Ta2S9 (C2/c)

This crystal was derived from V2S9 (C2/c; itself a constructed crystal) by replacing V by Ta.

r2SCAN+D3(BJ): meta-GGA DFT (VASP), gave the structure
HSE06+D3(BJ): hybrid DFT (VASP), at the r2SCAN+D3(BJ) geometry
rev-vdW-DF2: plane-wave DFT (VASP), relaxed for itself

Computing times, on virtual CPUs of a shared Intel Xeon server
Method | k-points | One run
r2SCAN+D3(BJ) (VASP) | 3×3×3 | not given
r2SCAN+D3(BJ) (GPAW) | 3×3×3 | 29 min on 8 CPUs
rev-vdW-DF2 (VASP) | 3×3×3 | not given
r2SCAN+rVV10 (VASP) | 3×3×3 | not given
TASK (GPAW) | 3×3×3 | 14 min on 6 CPUs
HSE12 (VASP) | 2×2×2 | not given
HSE06+D3(BJ) (VASP) | 2×2×2 | not given
One run is the wall time to compute the 22-atom cell from scratch, at fixed geometry with those k-points, plus any analysis of its bands, orbitals and charges, which differs between methods.

The formation energy's elemental references include the S8 molecule.

The crystal is monoclinic, C2/c (No. 15), with a = 10.457 Å, b = 12.141 Å, c = 7.734 Å, β = 94.1°. Its sites are S 4e (0, 0.0826, 3/4), 8f (0.0621, 0.1495, 0.470), 8f (0.1049, 0.7019, 0.094), 8f (0.1635, 0.3534, 0.169), 8f (0.2670, 0.0846, 0.051); Ta 8f (0.3700, 0.2692, 0.090).

Band gap (eV): r2SCAN+D3(BJ) gives 0.97, HSE06+D3(BJ) gives 1.61, rev-vdW-DF2 gives 0.58
Formation energy (eV/atom): r2SCAN+D3(BJ) gives −0.706, rev-vdW-DF2 gives −0.680
Volume per atom (Å³): r2SCAN+D3(BJ) gives 22.26, rev-vdW-DF2 gives 22.06
Harmonic-mean electron mass (m_e): r2SCAN+D3(BJ) gives 1.150, rev-vdW-DF2 gives 1.082
Harmonic-mean hole mass (m_e): r2SCAN+D3(BJ) gives 2.66, rev-vdW-DF2 gives 1.82

In r2SCAN+D3(BJ) the gap is nearly direct; the valence edge is mainly Ta d; the conduction edge is mainly S p.

At 0 K, the machine-learned potential PET-MAD-S 1.6+D3(BJ) finds it unstable, with imaginary vibration at the zone centre (down to 151i cm⁻¹).